Relaxed structures: P-3m1 Mg3Sb2(0001) on Cmcm Sr2Ta2O7(010)

5 cells of Mg3Sb2(0001) on 4 of Sr2Ta2O7(010), with [1-100] along [100]; the film is strained by +0.2% and −0.2% in the plane and +0.1% along its normal. The learned potential PET-MAD placed the film on the substrate, for up to three pairs of terminations. DFT then relaxed up to 6 Å on each side of the interface, with the rest of the substrate held and the rest of the film rigid, and the same atoms of each slab alone.

The interface (60 Mg, 112 O, 40 Sb, 32 Sr and 32 Ta atoms), relaxed in r2SCAN+rVV10:
276
Lattice="-7.9098 0 0 -3.9549 -11.3787 0 0 0 67.2" pbc="T T F"
O -9.886 -8.521 6.824
O -5.931 -8.521 6.824
O -9.887 -5.721 6.837
O -5.932 -5.721 6.837
O -5.931 -2.831 6.824
O -1.976 -2.831 6.824
O -5.932 -0.032 6.837
O -1.977 -0.032 6.837
Sr -7.91 -7.122 7.33
Sr -3.955 -7.122 7.33
Sr -7.91 -1.433 7.33
Sr -3.955 -1.433 7.33
Ta -9.885 -9.961 7.943
Ta -5.931 -9.961 7.943
Ta -5.931 -4.272 7.943
Ta -1.976 -4.272 7.943
O -7.909 -9.956 8.306
O -3.955 -9.956 8.306
O -7.909 -4.267 8.306
O -3.955 -4.267 8.306
O -9.888 -11.348 9.674
O -5.933 -11.348 9.674
O -9.89 -8.555 9.665
O -5.935 -8.555 9.665
O -5.933 -5.659 9.674
O -1.978 -5.659 9.674
O -5.935 -2.866 9.665
O -1.98 -2.866 9.665
Sr -7.904 -9.955 10.91
Sr -3.95 -9.955 10.91
Ta -9.882 -7.111 10.897
Ta -5.928 -7.111 10.897
Sr -7.904 -4.266 10.91
Sr -3.95 -4.266 10.91
Ta -5.928 -1.421 10.897
Ta -1.973 -1.421 10.897
O -7.91 -7.112 11.106
O -3.955 -7.112 11.106
O -7.91 -1.422 11.106
O -3.955 -1.422 11.106
O -9.887 -8.534 12.387
O -5.932 -8.534 12.387
O -5.932 -5.689 12.387
O -1.977 -5.689 12.387
O -5.932 -2.845 12.387
O -1.977 -2.845 12.387
O -5.932 0 12.387
O -1.977 0 12.387
O -7.91 -9.956 13.669
O -3.955 -9.956 13.669
O -7.91 -4.267 13.669
O -3.955 -4.267 13.669
Sr -7.91 -7.112 13.842
Sr -3.955 -7.112 13.842
Sr -7.91 -1.422 13.842
Sr -3.955 -1.422 13.842
Ta -9.887 -9.956 13.884
Ta -5.932 -9.956 13.884
Ta -5.932 -4.267 13.884
Ta -1.977 -4.267 13.884
O -9.887 -8.486 15.092
O -5.932 -8.486 15.092
O -9.887 -5.737 15.092
O -5.932 -5.737 15.092
O -5.932 -2.796 15.092
O -1.977 -2.796 15.092
O -5.932 -0.048 15.092
O -1.977 -0.048 15.092
O -7.91 -7.112 16.452
O -3.955 -7.112 16.452
O -7.91 -1.422 16.452
O -3.955 -1.422 16.452
Ta -9.887 -7.112 16.738
Ta -5.932 -7.112 16.738
Ta -5.932 -1.422 16.738
Ta -1.977 -1.422 16.738
O -9.887 -8.472 18.01
O -5.932 -8.472 18.01
O -9.887 -5.751 18.01
O -5.932 -5.751 18.01
O -5.932 -2.783 18.01
O -1.977 -2.783 18.01
O -5.932 -0.062 18.01
O -1.977 -0.062 18.01
Sr -7.91 -9.956 18.176
Sr -3.955 -9.956 18.176
Sr -7.91 -4.267 18.176
Sr -3.955 -4.267 18.176
Sr -9.887 -7.112 20.192
Sr -5.932 -7.112 20.192
Sr -5.932 -1.422 20.192
Sr -1.977 -1.422 20.192
O -7.91 -11.317 20.358
O -3.955 -11.317 20.358
O -7.91 -8.596 20.358
O -3.955 -8.596 20.358
O -7.91 -5.627 20.358
O -3.955 -5.627 20.358
O -7.91 -2.907 20.358
O -3.955 -2.907 20.358
Ta -7.91 -9.956 21.629
Ta -3.955 -9.956 21.629
Ta -7.91 -4.267 21.629
Ta -3.955 -4.267 21.629
O -9.887 -9.956 21.916
O -5.932 -9.956 21.916
O -5.932 -4.267 21.916
O -1.977 -4.267 21.916
O -7.91 -11.331 23.275
O -3.955 -11.331 23.275
O -7.91 -8.582 23.275
O -3.955 -8.582 23.275
O -7.91 -5.641 23.275
O -3.955 -5.641 23.275
O -7.91 -2.893 23.275
O -3.955 -2.893 23.275
Sr -9.887 -9.956 24.525
Sr -5.932 -9.956 24.525
Ta -7.91 -7.112 24.483
Ta -3.955 -7.112 24.483
Sr -5.932 -4.267 24.525
Sr -1.977 -4.267 24.525
Ta -7.91 -1.422 24.483
Ta -3.955 -1.422 24.483
O -9.887 -7.112 24.699
O -5.932 -7.112 24.699
O -5.932 -1.422 24.699
O -1.977 -1.422 24.699
O -7.91 -8.534 25.98
O -3.955 -8.534 25.98
O -7.91 -5.689 25.98
O -3.955 -5.689 25.98
O -7.91 -2.845 25.98
O -3.955 -2.845 25.98
O -3.955 0 25.98
O 0 0 25.98
O -5.934 -9.921 27.194
O -1.977 -4.231 27.235
O -5.932 -4.303 27.305
O -9.886 -10.006 27.36
Sr -5.942 -7.106 27.43
Sr -5.947 -1.448 27.368
Sr -1.97 -1.433 27.439
Ta -7.89 -9.951 27.47
Ta -3.975 -9.944 27.475
Sr -9.887 -7.121 27.462
Ta -7.919 -4.273 27.474
Ta -3.946 -4.287 27.468
O -3.99 -8.412 28.6
O -7.926 -2.727 28.61
O -3.95 -2.748 28.627
O -7.857 -8.49 28.681
O -8.016 -5.72 28.703
O -7.742 -11.347 28.767
O -4.131 -11.305 28.787
O -3.83 -5.674 28.754
O -5.947 -1.267 29.872
O -5.929 -6.96 30.009
O -9.878 -7.295 30.091
O -1.982 -1.526 30.189
Ta -4.029 -1.509 30.287
Ta -7.891 -7.077 30.373
Ta -3.983 -7.142 30.365
Ta -7.87 -1.521 30.354
Sr -5.954 -10.231 31.007
Sr -9.877 -9.913 31.081
O -4.107 -8.689 31.3
Sr -1.982 -4.213 31.386
O -7.751 -2.978 31.401
O -7.749 -8.569 31.537
O -4.12 -2.865 31.546
O -7.996 -5.743 31.58
O -4.067 -0.185 31.603
O -7.811 -0.136 31.64
O -3.85 -5.916 31.783
Sr -5.966 -4.428 32.24
Mg -3.877 -1.561 33.301
Mg -11.699 -11.365 33.643
Mg -7.672 -8.492 33.551
Mg -3.573 -6.501 33.735
Sb -10.28 -8.938 34.48
Sb -6.36 -10.832 34.56
Sb -2.487 -3.954 34.603
Sb -6.219 -6.533 34.844
Sb -6.236 -1.99 34.782
Mg -7.762 -4.261 35.34
Mg -1.321 -1.556 36.214
Mg -8.926 -11.148 36.275
Mg -4.926 -8.822 36.277
Mg -8.948 -7.123 36.417
Mg -4.712 -4.259 36.425
Sb -3.534 -6.632 38.046
Sb -11.485 -11.165 38.054
Sb -7.509 -8.951 38.098
Sb -3.561 -2.06 38.108
Sb -7.497 -4.375 38.151
Mg -6.193 -11.183 39.07
Mg -10.148 -8.907 39.07
Mg -6.193 -6.631 39.07
Mg -2.238 -4.356 39.07
Mg -6.193 -2.08 39.07
Mg -11.466 -11.183 40.99
Mg -7.511 -8.907 40.99
Mg -3.556 -6.631 40.99
Mg -7.511 -4.356 40.99
Mg -3.557 -2.08 40.99
Sb -6.193 -11.183 41.996
Sb -10.148 -8.907 41.996
Sb -6.193 -6.631 41.996
Sb -2.238 -4.356 41.996
Sb -6.193 -2.08 41.996
Mg -8.83 -11.183 43.635
Mg -4.875 -8.907 43.635
Mg -8.83 -6.631 43.635
Mg -4.875 -4.356 43.635
Mg -0.92 -2.08 43.635
Sb -11.466 -11.183 45.274
Sb -7.511 -8.907 45.274
Sb -3.556 -6.631 45.274
Sb -7.511 -4.356 45.274
Sb -3.557 -2.08 45.274
Mg -6.193 -11.183 46.281
Mg -10.148 -8.907 46.281
Mg -6.193 -6.631 46.281
Mg -2.238 -4.356 46.281
Mg -6.193 -2.08 46.281
Mg -11.466 -11.183 48.2
Mg -7.511 -8.907 48.2
Mg -3.556 -6.631 48.2
Mg -7.511 -4.356 48.2
Mg -3.557 -2.08 48.2
Sb -6.193 -11.183 49.207
Sb -10.148 -8.907 49.207
Sb -6.193 -6.631 49.207
Sb -2.238 -4.356 49.207
Sb -6.193 -2.08 49.207
Mg -8.83 -11.183 50.846
Mg -4.875 -8.907 50.846
Mg -8.83 -6.631 50.846
Mg -4.875 -4.356 50.846
Mg -0.92 -2.08 50.846
Sb -11.466 -11.183 52.485
Sb -7.511 -8.907 52.485
Sb -3.556 -6.631 52.485
Sb -7.511 -4.356 52.485
Sb -3.557 -2.08 52.485
Mg -6.193 -11.183 53.491
Mg -10.148 -8.907 53.491
Mg -6.193 -6.631 53.491
Mg -2.238 -4.356 53.491
Mg -6.193 -2.08 53.491
Mg -11.466 -11.183 55.41
Mg -7.511 -8.907 55.41
Mg -3.556 -6.631 55.41
Mg -7.511 -4.356 55.41
Mg -3.557 -2.08 55.41
Sb -6.19 -11.183 56.415
Sb -10.145 -8.908 56.415
Sb -6.19 -6.632 56.415
Sb -2.235 -4.356 56.415
Sb -6.19 -2.08 56.415
Mg -8.825 -11.182 58.006
Mg -4.871 -8.907 58.006
Mg -8.825 -6.631 58.006
Mg -4.87 -4.355 58.006
Mg -0.916 -2.079 58.006
Sb -11.479 -11.184 59.743
Sb -7.524 -8.908 59.743
Sb -3.569 -6.632 59.743
Sb -7.524 -4.357 59.743
Sb -3.569 -2.081 59.743
Mg -6.203 -11.182 60.455
Mg -10.158 -8.906 60.455
Mg -6.203 -6.63 60.455
Mg -2.248 -4.355 60.455
Mg -6.203 -2.079 60.455

The strained slab of P-3m1 Mg3Sb2(0001) alone (60 Mg and 40 Sb atoms), relaxed in r2SCAN+rVV10:
100
Lattice="-7.9098 0 0 -3.9549 -11.3787 0 0 0 40.32" pbc="T T F"
Mg -11.479 -11.177 6.918
Mg -7.524 -8.902 6.918
Mg -3.57 -6.626 6.918
Mg -7.524 -4.35 6.918
Mg -3.569 -2.074 6.918
Sb -6.202 -11.177 7.608
Sb -10.157 -8.902 7.608
Sb -6.202 -6.626 7.608
Sb -2.248 -4.35 7.608
Sb -6.203 -2.074 7.608
Mg -8.85 -11.182 9.353
Mg -4.895 -8.906 9.353
Mg -8.85 -6.63 9.353
Mg -4.895 -4.355 9.353
Mg -0.94 -2.079 9.353
Sb -11.494 -11.183 10.982
Sb -7.539 -8.907 10.982
Sb -3.584 -6.632 10.982
Sb -7.539 -4.356 10.982
Sb -3.584 -2.08 10.982
Mg -6.218 -11.184 11.983
Mg -10.172 -8.908 11.983
Mg -6.218 -6.632 11.983
Mg -2.263 -4.356 11.983
Mg -6.218 -2.081 11.983
Mg -11.491 -11.184 13.902
Mg -7.536 -8.908 13.902
Mg -3.581 -6.632 13.902
Mg -7.536 -4.356 13.902
Mg -3.581 -2.081 13.902
Sb -6.218 -11.184 14.909
Sb -10.172 -8.908 14.909
Sb -6.218 -6.632 14.909
Sb -2.263 -4.356 14.909
Sb -6.218 -2.081 14.909
Mg -8.854 -11.184 16.548
Mg -4.899 -8.908 16.548
Mg -8.854 -6.632 16.548
Mg -4.899 -4.356 16.548
Mg -0.944 -2.081 16.548
Sb -11.491 -11.184 18.187
Sb -7.536 -8.908 18.187
Sb -3.581 -6.632 18.187
Sb -7.536 -4.356 18.187
Sb -3.581 -2.081 18.187
Mg -6.218 -11.184 19.194
Mg -10.172 -8.908 19.194
Mg -6.218 -6.632 19.194
Mg -2.263 -4.356 19.194
Mg -6.218 -2.081 19.194
Mg -11.491 -11.184 21.113
Mg -7.536 -8.908 21.113
Mg -3.581 -6.632 21.113
Mg -7.536 -4.356 21.113
Mg -3.581 -2.081 21.113
Sb -6.218 -11.184 22.119
Sb -10.172 -8.908 22.119
Sb -6.218 -6.632 22.119
Sb -2.263 -4.356 22.119
Sb -6.218 -2.081 22.119
Mg -8.854 -11.184 23.758
Mg -4.899 -8.908 23.758
Mg -8.854 -6.632 23.758
Mg -4.899 -4.356 23.758
Mg -0.944 -2.081 23.758
Sb -11.491 -11.184 25.397
Sb -7.536 -8.908 25.397
Sb -3.581 -6.632 25.397
Sb -7.536 -4.356 25.397
Sb -3.581 -2.081 25.397
Mg -6.218 -11.184 26.404
Mg -10.172 -8.908 26.404
Mg -6.218 -6.632 26.404
Mg -2.263 -4.356 26.404
Mg -6.218 -2.081 26.404
Mg -11.491 -11.184 28.323
Mg -7.536 -8.908 28.323
Mg -3.581 -6.632 28.323
Mg -7.536 -4.356 28.323
Mg -3.581 -2.081 28.323
Sb -6.215 -11.184 29.327
Sb -10.17 -8.908 29.327
Sb -6.215 -6.633 29.327
Sb -2.26 -4.357 29.327
Sb -6.215 -2.081 29.327
Mg -8.85 -11.183 30.918
Mg -4.895 -8.907 30.918
Mg -8.85 -6.632 30.918
Mg -4.895 -4.356 30.918
Mg -0.94 -2.08 30.918
Sb -11.503 -11.185 32.656
Sb -7.548 -8.909 32.656
Sb -3.593 -6.633 32.656
Sb -7.548 -4.357 32.656
Sb -3.593 -2.082 32.656
Mg -6.228 -11.183 33.368
Mg -10.183 -8.907 33.368
Mg -6.228 -6.631 33.368
Mg -2.273 -4.356 33.368
Mg -6.228 -2.08 33.368
